Relaxed point defects in CdMg15O16 (Cmmm)

Each is one defect in a periodic cell, named by the atoms that it adds and removes. Nearby atoms may have rearranged, and its site needn't be the most stable one. Unless it was free, the lattice is the bulk crystal's, which may come from another functional.

One interstitial Mg atom (Cd4Mg61O64, charge +1, atomic moments summing to 0.6 μB), loosely relaxed in r2SCAN:
129
Lattice="0 0 -11.9852 8.4937 6.0104 -5.9926 8.4937 -6.0104 -5.9926" pbc="T T T"
Mg 12.721 0 -20.956
O 14.745 0 -20.977
Mg 12.74 -2.976 -20.947
Mg 12.739 2.976 -20.947
Mg 10.627 -1.475 -19.452
O 12.736 -1.498 -19.465
Mg 10.627 1.475 -19.451
O 12.736 1.498 -19.466
Mg 10.661 -4.447 -19.407
Mg 10.661 4.448 -19.408
O 10.638 -2.976 -17.964
Mg 12.755 -2.987 -17.961
Mg 8.491 -2.933 -17.967
Mg 8.492 0 -17.97
O 10.619 0 -17.971
Mg 12.733 0 -17.97
O 14.791 0 -17.979
Mg 8.491 2.933 -17.967
O 10.638 2.977 -17.964
Mg 12.755 2.987 -17.961
Mg 10.65 -4.468 -16.478
O 8.487 -4.306 -16.479
O 8.479 -1.461 -16.479
Mg 10.626 -1.49 -16.479
O 12.739 -1.504 -16.479
O 8.479 1.461 -16.479
Mg 10.626 1.49 -16.48
O 12.739 1.504 -16.479
O 8.485 4.305 -16.479
Mg 10.65 4.468 -16.478
O 6.338 -2.983 -14.986
O 10.637 -2.976 -14.994
Mg 12.755 -2.988 -14.996
Mg 8.491 -2.933 -14.991
O 6.372 0 -14.97
Mg 8.491 0 -14.988
O 10.62 0 -14.987
Mg 12.734 0 -14.988
O 14.793 0 -14.982
Mg 8.491 2.933 -14.991
O 6.338 2.982 -14.986
O 10.638 2.976 -14.994
Mg 12.755 2.988 -14.996
Mg 4.442 0.001 -14.62
Mg 6.351 -4.492 -13.472
Mg 10.661 -4.447 -13.55
O 8.506 -4.312 -13.474
Mg 6.393 -1.529 -13.459
O 8.483 -1.456 -13.496
Mg 10.627 -1.476 -13.507
O 12.736 -1.499 -13.493
Mg 6.392 1.528 -13.459
O 8.483 1.455 -13.496
Mg 10.627 1.475 -13.507
O 12.736 1.499 -13.493
O 8.504 4.311 -13.474
Mg 10.661 4.448 -13.549
Mg 6.351 4.492 -13.472
O 4.301 -1.552 -13.42
O 4.302 1.553 -13.419
O 6.349 -2.983 -11.993
Mg 12.74 -2.977 -12.011
Mg 8.426 -2.882 -12.037
O 10.622 -2.908 -12.031
O 6.371 0 -11.985
Mg 8.485 -0.001 -11.989
O 10.619 -0.001 -11.997
Mg 12.721 0 -12.002
O 14.745 -0.001 -11.984
Mg 8.423 2.88 -12.038
O 10.62 2.907 -12.031
O 6.347 2.983 -11.994
Mg 12.74 2.977 -12.01
O 2.254 0 -11.93
Mg 4.284 0 -11.903
Mg 6.348 -4.473 -10.486
O 8.401 -4.148 -10.487
Mg 10.346 -3.997 -10.488
O 4.273 -1.52 -10.486
Mg 6.368 -1.5 -10.485
O 12.714 -1.513 -10.487
O 8.501 -1.437 -10.487
Mg 10.627 -1.389 -10.487
O 8.502 1.436 -10.487
Mg 10.627 1.386 -10.487
O 4.273 1.52 -10.486
Mg 6.367 1.5 -10.486
O 12.714 1.511 -10.486
Mg 10.337 3.991 -10.487
O 8.394 4.144 -10.487
Mg 6.346 4.472 -10.487
Mg 4.284 0 -9.067
O 6.348 -2.984 -8.979
Cd 0.007 0 -8.977
O 2.255 0.001 -9.037
O 6.371 0 -8.986
Mg 8.485 -0.001 -8.984
O 10.62 -0.001 -8.977
O 6.347 2.983 -8.979
Mg 8.426 -2.882 -8.937
O 10.621 -2.908 -8.943
Mg 8.423 2.88 -8.935
O 10.62 2.907 -8.942
O 4.3 -1.55 -7.55
O 4.301 1.551 -7.552
Mg 6.352 -4.493 -7.501
O 8.505 -4.312 -7.499
Mg 6.392 -1.528 -7.513
O 8.484 -1.456 -7.477
Mg 6.393 1.528 -7.513
O 8.484 1.455 -7.477
O 8.504 4.311 -7.499
Mg 6.351 4.493 -7.501
O 2.405 0.004 -6.269
Mg 4.441 0.002 -6.347
O 6.339 -2.983 -5.987
O 6.373 0 -6.003
O 6.339 2.982 -5.986
Cd 0.112 -0.001 -5.901
Mg 6.334 -4.478 -4.494
O 4.172 -1.506 -4.494
Mg 6.352 -1.499 -4.494
Mg 2.994 -0.005 -4.49
O 4.171 1.501 -4.494
Mg 6.352 1.499 -4.494
Mg 6.334 4.478 -4.494
Cd 0.117 -0.001 -3.087
O 2.41 0.003 -2.711
Cd 0.007 0 -0.011

One interstitial Cd atom (Cd5Mg60O64, charge +2), loosely relaxed in r2SCAN:
129
Lattice="0 0 -11.9852 8.4937 6.0104 -5.9926 8.4937 -6.0104 -5.9926" pbc="T T T"
O 14.772 0 -20.961
Mg 12.755 -2.875 -20.913
Mg 12.754 2.874 -20.913
Mg 14.858 -1.505 -19.46
Mg 14.858 1.505 -19.46
Mg 10.65 -4.407 -19.421
Mg 10.614 -1.464 -19.449
O 12.738 -1.478 -19.448
Mg 10.614 1.463 -19.449
O 12.738 1.477 -19.448
Mg 10.65 4.406 -19.421
O 10.628 -2.963 -17.958
Mg 8.496 -2.938 -17.972
O 10.6 -0.001 -17.964
Mg 12.722 -0.001 -17.968
O 14.793 -0.001 -17.966
Mg 8.495 2.936 -17.972
O 10.629 2.961 -17.958
Mg 12.752 -2.953 -17.941
Mg 12.752 2.952 -17.942
Mg 10.639 -4.441 -16.48
O 8.508 -4.311 -16.48
O 8.446 -1.459 -16.48
Mg 10.609 -1.478 -16.48
O 12.741 -1.495 -16.48
O 8.448 1.457 -16.48
Mg 10.61 1.476 -16.481
O 12.742 1.495 -16.479
O 8.506 4.31 -16.48
Mg 10.639 4.44 -16.48
O 6.373 -3.024 -14.952
O 10.628 -2.963 -15.002
Mg 12.752 -2.952 -15.018
Mg 8.496 -2.938 -14.988
O 6.261 -0.001 -14.966
Mg 8.47 -0.001 -14.989
O 10.599 0 -14.996
Mg 12.721 -0.001 -14.992
O 14.792 -0.001 -14.995
Mg 8.495 2.937 -14.988
O 6.373 3.024 -14.952
O 10.628 2.961 -15.003
Mg 12.752 2.952 -15.017
Mg 4.416 0 -14.266
Mg 10.651 -4.407 -13.539
O 8.538 -4.315 -13.474
O 8.474 -1.461 -13.493
Mg 10.612 -1.465 -13.512
O 12.736 -1.478 -13.511
Mg 14.856 -1.506 -13.499
O 8.474 1.459 -13.493
Mg 10.612 1.463 -13.511
O 12.736 1.476 -13.512
Mg 14.856 1.505 -13.499
O 8.536 4.314 -13.474
Mg 10.651 4.405 -13.539
O 4.277 -1.62 -13.366
Mg 6.417 -1.581 -13.439
O 4.278 1.62 -13.366
Mg 6.417 1.58 -13.439
O 6.388 -3.019 -11.966
Mg 8.495 -2.916 -12.001
O 10.627 -2.924 -12.023
Mg 12.755 -2.876 -12.045
Cd 0.022 -0.001 -11.981
O 2.279 -0.001 -11.974
O 6.344 0 -11.994
Mg 8.492 -0.001 -11.991
O 10.606 -0.002 -12.004
Mg 12.721 0 -11.994
O 14.77 0 -12.001
Mg 8.494 2.914 -12.001
O 10.625 2.922 -12.024
Mg 12.754 2.874 -12.046
O 6.388 3.018 -11.966
Mg 4.283 0 -11.802
Mg 6.367 -4.495 -10.486
O 8.556 -4.306 -10.487
Mg 10.551 -4.162 -10.486
O 4.274 -1.536 -10.487
Mg 6.39 -1.525 -10.486
O 8.492 -1.462 -10.487
Mg 14.833 -1.512 -10.487
Mg 10.634 -1.42 -10.488
O 12.728 -1.434 -10.487
Mg 10.633 1.417 -10.488
O 12.728 1.433 -10.487
O 4.274 1.535 -10.487
Mg 6.389 1.525 -10.487
O 8.492 1.46 -10.488
Mg 14.832 1.512 -10.487
Mg 10.551 4.161 -10.488
O 8.554 4.305 -10.488
Mg 6.366 4.494 -10.486
Mg 4.284 0 -9.175
O 6.388 -3.018 -9.007
Mg 8.495 -2.915 -8.974
O 10.627 -2.924 -8.951
Cd 0.023 0 -8.994
O 2.281 -0.001 -8.997
O 6.343 0 -8.978
Mg 8.493 -0.001 -8.984
O 10.607 -0.001 -8.972
Mg 12.722 0 -8.98
Mg 8.494 2.914 -8.974
O 10.625 2.923 -8.952
O 6.387 3.017 -9.007
O 4.278 -1.622 -7.608
O 4.279 1.622 -7.607
O 8.538 -4.315 -7.501
Mg 6.418 -1.58 -7.533
O 8.475 -1.461 -7.481
O 8.475 1.459 -7.482
Mg 6.418 1.58 -7.532
O 8.535 4.314 -7.501
Mg 4.418 -0.001 -6.713
O 2.367 0 -6.105
O 6.372 -3.023 -6.022
Cd 0.064 0 -5.996
O 6.26 -0.001 -6.002
Mg 8.471 -0.001 -5.985
O 6.373 3.022 -6.021
O 4.27 -1.937 -4.494
Mg 6.362 -1.579 -4.493
Cd 3.862 0.001 -4.495
Mg 6.364 1.578 -4.492
O 4.276 1.934 -4.493
Cd 0.063 -0.001 -2.993
O 2.367 0.002 -2.885

One interstitial Cd atom (Cd5Mg60O64, charge +1, atomic moments summing to 0.7 μB), loosely relaxed in r2SCAN:
129
Lattice="0 0 -11.9852 8.4937 6.0104 -5.9926 8.4937 -6.0104 -5.9926" pbc="T T T"
Mg 12.755 -0.001 -20.955
O 14.778 -0.001 -20.978
Mg 12.772 -2.969 -20.946
Mg 12.772 2.967 -20.945
O 12.759 -1.495 -19.464
O 12.759 1.494 -19.464
Mg 10.645 -1.466 -19.446
Mg 10.645 1.466 -19.447
Mg 10.669 4.402 -19.35
Mg 10.669 -4.403 -19.349
Mg 8.498 -2.927 -17.96
Mg 8.497 0 -17.969
O 10.635 0 -17.974
Mg 12.756 -0.001 -17.975
O 14.821 -0.001 -17.978
Mg 8.497 2.927 -17.96
O 10.656 2.955 -17.95
O 10.656 -2.956 -17.949
Mg 10.671 -4.466 -16.479
O 8.503 -4.302 -16.48
O 8.487 -1.457 -16.48
Mg 10.643 -1.479 -16.48
O 12.766 -1.495 -16.48
O 8.486 1.457 -16.479
Mg 10.642 1.48 -16.48
O 12.766 1.492 -16.48
O 8.501 4.301 -16.479
Mg 10.67 4.465 -16.479
O 6.367 -2.992 -14.98
O 10.656 -2.955 -15.01
Mg 8.498 -2.927 -14.999
O 6.375 -0.001 -14.964
Mg 8.497 0 -14.99
O 10.636 0 -14.986
Mg 12.756 -0.001 -14.986
O 14.822 -0.001 -14.985
Mg 8.497 2.927 -14.999
O 6.366 2.99 -14.98
O 10.656 2.955 -15.009
Mg 4.429 -0.001 -14.618
Mg 10.669 -4.404 -13.609
Mg 10.669 4.404 -13.608
Mg 6.374 -4.493 -13.481
O 8.512 -4.296 -13.487
Mg 6.402 -1.526 -13.462
O 8.497 -1.452 -13.499
Mg 10.645 -1.466 -13.514
O 12.758 -1.496 -13.497
Mg 6.402 1.525 -13.463
O 8.497 1.451 -13.499
Mg 10.645 1.465 -13.513
O 12.759 1.494 -13.497
O 8.51 4.296 -13.487
Mg 6.374 4.491 -13.481
O 4.321 -1.565 -13.414
O 4.321 1.562 -13.415
O 10.639 -2.889 -12.052
Mg 8.427 2.881 -12.051
Mg 4.289 -3.032 -11.963
O 6.372 -2.99 -11.989
Mg 12.771 -2.97 -12.015
Mg 8.428 -2.882 -12.049
Cd 0.042 -0.001 -11.99
O 6.392 -0.001 -11.979
Mg 8.501 0 -11.995
O 10.64 -0.001 -12.002
Mg 12.755 -0.001 -12.007
O 14.778 -0.001 -11.985
O 10.639 2.889 -12.05
Mg 4.289 3.03 -11.964
O 6.371 2.988 -11.99
Mg 12.772 2.968 -12.016
O 2.271 0 -11.865
Mg 4.293 0 -11.903
Mg 6.37 -4.481 -10.487
O 8.427 -4.196 -10.488
Mg 10.332 -3.888 -10.489
O 4.299 -1.531 -10.487
Mg 6.382 -1.501 -10.487
O 8.531 -1.451 -10.487
O 12.734 -1.496 -10.488
Mg 10.66 -1.361 -10.488
Mg 10.661 1.358 -10.488
O 4.3 1.53 -10.487
Mg 6.382 1.5 -10.487
O 8.533 1.451 -10.487
O 12.735 1.495 -10.488
Mg 10.331 3.89 -10.489
O 8.425 4.195 -10.488
Mg 6.369 4.479 -10.487
O 2.272 0 -9.104
Mg 4.292 0 -9.071
Mg 4.289 -3.031 -9.011
O 6.372 -2.989 -8.985
Cd 0.041 0 -8.985
O 6.391 0 -8.994
Mg 8.501 0 -8.979
O 10.641 -0.001 -8.973
Mg 4.289 3.03 -9.011
O 6.371 2.987 -8.985
Mg 8.428 -2.882 -8.925
O 10.639 -2.89 -8.924
Mg 8.426 2.881 -8.924
O 10.639 2.89 -8.926
O 4.32 -1.562 -7.559
O 4.321 1.561 -7.559
Mg 6.374 -4.492 -7.495
O 8.511 -4.297 -7.487
Mg 6.402 -1.526 -7.511
O 8.498 -1.452 -7.475
Mg 6.402 1.525 -7.51
O 8.498 1.451 -7.475
O 8.509 4.296 -7.487
Mg 6.374 4.491 -7.495
O 2.331 0.001 -6.536
Mg 4.426 -0.001 -6.351
O 6.367 -2.992 -5.994
Cd 0.119 -0.001 -5.955
O 6.375 -0.001 -6.011
O 6.366 2.99 -5.994
Mg 6.361 -4.479 -4.495
O 4.275 -1.595 -4.495
Mg 6.364 -1.502 -4.494
Cd 2.795 -0.005 -4.493
Mg 6.362 1.5 -4.494
O 4.272 1.591 -4.495
Mg 6.361 4.477 -4.495
Cd 0.122 -0.001 -3.033
O 2.339 0.001 -2.445

O in place of one Mg atom (Cd4Mg59O65, charge +2), loosely relaxed in r2SCAN:
128
Lattice="0 0 -11.9852 8.4937 6.0104 -5.9926 8.4937 -6.0104 -5.9926" pbc="T T T"
O 14.787 -0.006 -20.97
Mg 10.661 -4.455 -19.469
O 12.738 -1.482 -19.503
O 12.731 1.509 -19.482
O 10.639 -2.872 -18.089
Mg 12.722 -2.912 -18.069
Mg 8.506 -2.933 -17.972
O 10.621 0.012 -17.992
Mg 12.708 0.018 -17.99
O 14.757 -0.009 -17.98
Mg 8.497 2.936 -17.978
O 10.642 2.988 -17.982
Mg 12.745 2.984 -17.983
Cd 8.553 -5.952 -17.931
O 8.289 -4.279 -16.49
O 8.501 -1.469 -16.485
Mg 10.614 -1.502 -16.502
O 12.715 -1.549 -16.482
O 8.497 1.471 -16.482
Mg 10.62 1.492 -16.481
O 12.731 1.503 -16.483
O 8.52 4.324 -16.478
Mg 10.672 4.454 -16.459
Cd 8.571 -5.953 -15.037
O 6.335 -2.977 -14.972
O 10.651 -2.951 -14.95
Mg 8.493 -2.941 -15.006
Mg 4.283 -0.004 -14.997
O 6.367 0.001 -14.976
Mg 8.493 0.002 -14.985
O 10.62 -0.013 -14.98
Mg 12.708 0.013 -14.978
O 14.752 -0.009 -14.991
Mg 8.496 2.933 -14.983
O 6.354 2.991 -14.98
O 10.64 2.96 -14.971
Mg 12.744 2.979 -14.976
Mg 12.744 -2.915 -14.893
Mg 6.341 -4.47 -13.495
O 8.516 -4.312 -13.501
O 4.263 -1.529 -13.501
Mg 6.38 -1.508 -13.497
O 8.504 -1.469 -13.489
O 12.733 -1.492 -13.465
Mg 6.364 1.5 -13.486
O 8.49 1.468 -13.475
Mg 10.625 1.487 -13.481
O 12.728 1.505 -13.481
O 8.481 4.318 -13.484
Mg 6.358 4.485 -13.505
Mg 10.623 -1.449 -13.438
O 4.253 1.514 -13.446
Mg 10.636 4.403 -13.43
O 2.287 -0.082 -12.059
Mg 4.295 -0.095 -12.075
O 6.357 -2.989 -11.991
O 10.644 -2.988 -11.998
Mg 8.501 -2.934 -11.992
O 6.343 0.022 -11.959
Mg 8.508 -0.005 -11.991
O 10.623 0.005 -11.983
Mg 12.723 0.006 -11.983
O 14.771 -0.002 -11.992
Mg 8.506 2.931 -11.988
O 6.312 2.961 -11.957
O 10.634 2.978 -11.972
Mg 12.744 2.996 -11.977
Mg 6.338 -4.47 -10.491
Mg 10.657 -4.469 -10.488
O 8.499 -4.313 -10.494
O 4.265 -1.486 -10.486
Mg 6.369 -1.504 -10.488
O 8.494 -1.461 -10.493
Mg 10.628 -1.489 -10.496
O 12.734 -1.502 -10.49
O 2.673 1.543 -10.495
O 4.018 1.502 -10.476
Mg 6.516 1.492 -10.488
O 8.517 1.464 -10.488
Mg 10.631 1.493 -10.488
O 12.73 1.509 -10.487
Mg 14.796 1.543 -10.493
O 8.487 4.303 -10.485
Mg 6.33 4.467 -10.489
Mg 10.658 4.465 -10.48
Cd 8.496 -6.007 -8.985
O 6.355 -2.99 -8.99
O 10.643 -2.978 -9.004
Mg 12.746 -2.994 -9.01
Mg 8.498 -2.928 -8.994
O 6.337 0.023 -9.016
Mg 8.505 -0.001 -8.99
O 10.623 0.012 -9.002
Mg 12.723 0.01 -9.001
Mg 8.511 2.935 -8.982
O 6.321 2.961 -9.015
O 10.637 2.986 -8.992
Mg 12.746 3 -8.995
Mg 4.276 -0.096 -8.899
O 2.276 -0.16 -8.837
Mg 10.617 -1.431 -7.558
Mg 6.336 -4.473 -7.486
O 8.512 -4.309 -7.49
O 4.267 -1.535 -7.467
Mg 6.38 -1.505 -7.484
O 8.492 -1.457 -7.503
Mg 2.169 1.513 -7.503
O 4.255 1.51 -7.525
Mg 6.365 1.497 -7.488
O 8.491 1.472 -7.502
Mg 10.625 1.499 -7.496
O 8.494 4.324 -7.482
Mg 10.644 4.423 -7.529
Mg 6.356 4.493 -7.469
O 6.336 -2.974 -6.011
Cd 0.004 0.001 -6.003
O 2.237 -0.014 -5.964
Mg 4.284 -0.007 -5.973
O 6.368 0.001 -5.998
Mg 8.494 0.006 -5.996
Mg 4.254 3.01 -5.978
O 6.356 2.993 -5.998
O 4.26 -1.51 -4.493
Mg 6.368 -1.501 -4.496
O 4.262 1.507 -4.494
Mg 6.372 1.499 -4.495
Mg 6.349 4.48 -4.498
O 2.24 -0.006 -2.993

O in place of one Mg atom (Cd4Mg59O65, charge -2), loosely relaxed in r2SCAN:
128
Lattice="0 0 -11.9852 8.4937 6.0104 -5.9926 8.4937 -6.0104 -5.9926" pbc="T T T"
O 14.758 -0.001 -20.978
O 12.735 -1.467 -19.526
Mg 10.618 1.502 -19.47
O 12.722 1.515 -19.485
Mg 10.652 4.449 -19.491
Mg 10.658 -4.456 -19.34
Mg 12.662 -2.881 -18.091
O 10.548 -2.804 -18.147
Mg 8.53 -2.941 -17.959
Mg 8.494 -0.002 -17.977
O 10.608 0.04 -17.996
Mg 12.69 0.024 -17.979
O 14.738 0.002 -17.986
O 10.628 2.958 -17.983
Cd 8.569 -5.943 -17.917
O 8.273 -4.266 -16.483
Mg 10.611 -1.613 -16.488
Mg 6.366 -1.505 -16.472
O 8.475 -1.45 -16.478
O 12.723 -1.474 -16.5
Mg 14.801 -1.543 -16.478
O 8.481 1.469 -16.48
Mg 10.616 1.487 -16.484
O 12.727 1.5 -16.482
O 8.48 4.304 -16.478
Cd 8.584 -5.934 -15.054
Mg 12.615 -3.08 -15.068
Mg 4.251 -2.995 -14.972
O 6.317 -2.97 -14.963
Mg 8.536 -2.945 -15.001
Mg 4.27 0.005 -14.957
O 6.363 0.009 -14.982
Mg 8.494 -0.007 -14.985
O 10.606 0.022 -14.979
Mg 12.691 -0.026 -14.99
O 14.74 -0.003 -14.992
Mg 8.493 2.943 -14.987
O 6.346 2.991 -14.986
O 10.626 2.956 -14.973
Mg 12.732 2.966 -14.982
O 10.578 -2.863 -14.841
Mg 10.648 -4.469 -13.571
Mg 6.341 -4.465 -13.498
O 8.474 -4.307 -13.478
O 4.274 -1.523 -13.49
Mg 6.357 -1.492 -13.476
Mg 10.616 -1.476 -13.466
O 12.731 -1.506 -13.479
O 8.467 -1.449 -13.466
O 4.262 1.528 -13.499
Mg 6.343 1.493 -13.479
O 8.486 1.474 -13.477
Mg 10.619 1.487 -13.495
O 12.719 1.496 -13.478
O 8.466 4.312 -13.487
Mg 10.631 4.434 -13.456
Mg 6.351 4.495 -13.512
O 2.232 -0.175 -12.123
Cd 8.495 -6.006 -12
Mg 4.239 -2.997 -11.98
O 6.349 -2.996 -11.978
O 10.629 -2.989 -11.962
Mg 12.728 -3.013 -12.009
Mg 8.496 -2.934 -11.989
O 6.39 -0.006 -11.994
Mg 8.488 -0.011 -11.998
O 10.612 0.007 -11.982
Mg 12.715 -0.012 -11.998
O 14.752 -0.01 -11.999
Mg 8.488 2.945 -11.998
O 6.323 2.988 -11.985
O 10.625 2.981 -11.978
Mg 12.742 3.002 -11.983
Mg 4.206 0.041 -11.924
O 3.462 1.886 -10.809
Mg 6.332 -4.476 -10.487
Mg 10.651 -4.473 -10.479
O 8.482 -4.314 -10.486
O 4.256 -1.571 -10.467
Mg 2.169 -1.491 -10.488
Mg 6.348 -1.494 -10.48
O 8.496 -1.463 -10.49
Mg 10.623 -1.505 -10.497
O 12.728 -1.502 -10.499
Mg 6.499 1.497 -10.493
O 8.516 1.469 -10.492
Mg 10.622 1.497 -10.488
O 12.717 1.51 -10.49
O 8.484 4.306 -10.491
O 4.639 1.16 -10.236
O 6.348 -3.008 -8.987
O 10.634 -2.976 -9.021
Mg 12.728 -3.005 -9.015
Mg 8.5 -2.937 -8.985
O 6.417 -0.046 -8.953
Mg 8.487 -0.009 -8.981
O 10.612 0.014 -9.006
Mg 12.717 0.007 -8.999
Mg 8.487 2.949 -8.977
O 6.358 2.99 -8.999
O 10.63 2.989 -8.993
Mg 4.239 -0.129 -8.874
O 2.254 -0.16 -8.838
Mg 6.34 -4.482 -7.48
O 8.475 -4.305 -7.494
O 4.273 -1.558 -7.451
Mg 6.379 -1.516 -7.475
O 8.464 -1.446 -7.512
Mg 10.587 -1.445 -7.539
O 4.245 1.491 -7.471
Mg 6.34 1.489 -7.509
O 8.49 1.474 -7.499
O 8.467 4.312 -7.489
Mg 6.326 4.464 -7.497
O 6.319 -2.979 -6.004
O 2.239 -0.016 -5.953
Mg 4.27 -0.001 -5.967
O 6.361 0.001 -5.985
Mg 8.493 2.946 -5.995
O 6.344 2.98 -5.997
Mg 6.308 -4.463 -4.495
Mg 2.159 -1.526 -4.489
O 4.255 -1.515 -4.485
O 4.265 1.51 -4.494
Mg 6.362 1.496 -4.497
Mg 6.351 4.484 -4.506
Cd 0.006 0.003 -2.974
O 2.242 -0.007 -3.025

O in place of one Mg atom (Cd4Mg59O65, charge -4), loosely relaxed in r2SCAN:
128
Lattice="0 0 -11.9852 8.4937 6.0104 -5.9926 8.4937 -6.0104 -5.9926" pbc="T T T"
Mg 12.725 -0.021 -20.961
O 14.753 -0.011 -20.96
O 12.752 -1.494 -19.495
Mg 10.626 1.469 -19.468
O 12.718 1.487 -19.486
O 10.649 -2.834 -18.108
Mg 8.503 -0.002 -17.97
O 10.625 0.022 -17.988
Mg 12.707 -0.004 -17.983
O 14.752 0.01 -17.97
O 10.635 2.922 -18.028
Mg 8.531 2.973 -17.967
Cd 8.65 -5.856 -17.873
Mg 8.585 -2.966 -17.928
O 7.987 -4.059 -16.477
Mg 6.391 -1.564 -16.481
Mg 10.631 -1.585 -16.48
O 12.738 -1.498 -16.481
O 8.519 -1.408 -16.478
Mg 6.373 1.492 -16.479
O 8.498 1.468 -16.481
Mg 10.627 1.533 -16.481
O 12.731 1.52 -16.482
O 8.446 4.277 -16.48
Mg 6.4 4.496 -16.479
Cd 8.654 -5.845 -15.092
Mg 4.255 -3.004 -14.975
Mg 8.579 -2.961 -15.024
Mg 4.268 -0.022 -14.961
O 6.38 0.009 -14.984
Mg 8.504 0.001 -14.989
O 10.626 0.021 -14.974
Mg 12.708 -0.004 -14.981
O 14.754 0.01 -14.994
Mg 4.256 2.999 -14.974
O 6.355 2.984 -14.983
Mg 8.531 2.975 -14.994
O 6.257 -2.951 -14.914
O 10.647 -2.841 -14.855
O 10.634 2.922 -14.935
Mg 6.35 -4.457 -13.511
O 8.471 -4.273 -13.458
O 4.328 -1.577 -13.537
Mg 6.36 -1.504 -13.49
Mg 10.633 -1.483 -13.464
O 12.752 -1.494 -13.467
O 8.485 -1.447 -13.467
O 4.299 1.542 -13.499
Mg 6.364 1.507 -13.488
O 8.495 1.463 -13.472
Mg 10.624 1.471 -13.496
O 12.717 1.487 -13.477
O 8.471 4.304 -13.474
Mg 6.365 4.489 -13.504
Mg 10.648 4.362 -13.403
Mg 2.182 1.523 -13.345
O 2.399 -0.226 -12.468
Mg 4.215 -2.966 -11.989
O 6.349 -2.986 -11.963
O 10.644 -2.985 -11.959
Mg 8.501 -2.93 -11.986
O 6.393 -0.005 -11.994
Mg 8.483 -0.007 -11.993
O 10.618 -0.009 -11.979
Mg 12.728 -0.02 -12.001
O 14.758 -0.01 -12.004
Mg 4.243 0.063 -11.968
Mg 8.474 2.938 -11.99
O 6.379 3.006 -11.994
O 10.628 2.952 -11.958
Mg 4.186 2.959 -11.931
Mg 6.337 -4.465 -10.489
O 8.482 -4.307 -10.487
O 4.259 -1.477 -10.489
Mg 6.345 -1.489 -10.487
O 8.501 -1.459 -10.488
Mg 10.635 -1.516 -10.488
O 12.735 -1.504 -10.489
Mg 2.179 -1.085 -10.499
O 1.627 0.789 -10.507
O 4.451 1.517 -10.488
Mg 6.394 1.504 -10.487
O 8.499 1.458 -10.487
Mg 10.622 1.479 -10.491
O 12.696 1.487 -10.488
Mg 14.708 1.524 -10.489
O 8.49 4.304 -10.488
Mg 6.337 4.474 -10.489
Mg 4.212 -2.967 -8.991
O 6.347 -2.985 -9.012
O 10.644 -2.984 -9.016
Mg 8.503 -2.93 -8.987
O 6.392 -0.005 -8.981
Mg 8.482 -0.008 -8.982
O 10.616 -0.006 -9.002
Mg 4.237 0.062 -9.008
Mg 8.474 2.938 -8.985
O 10.628 2.948 -9.024
Mg 4.183 2.957 -9.046
O 6.379 3.006 -8.981
O 2.389 -0.214 -8.518
Mg 2.182 1.525 -7.612
Mg 10.649 4.355 -7.582
Mg 6.348 -4.456 -7.467
O 8.473 -4.274 -7.513
Mg 6.36 -1.505 -7.485
Mg 10.633 -1.48 -7.516
O 8.486 -1.447 -7.508
O 4.3 1.542 -7.475
Mg 6.365 1.507 -7.488
O 8.496 1.461 -7.503
O 8.472 4.307 -7.501
Mg 6.364 4.488 -7.473
O 4.324 -1.574 -7.444
O 6.255 -2.953 -6.061
Mg 4.253 -3.003 -6.004
Cd 0.035 0.005 -6.038
Mg 4.267 -0.021 -6.014
O 6.378 0.009 -5.991
Mg 4.259 3 -6
O 6.356 2.985 -5.992
O 2.25 -0.013 -5.873
Mg 2.17 -1.524 -4.499
O 4.264 -1.535 -4.497
Mg 2.178 1.52 -4.492
O 4.287 1.518 -4.495
O 2.252 -0.02 -3.121
Cd 0.037 0.006 -2.956
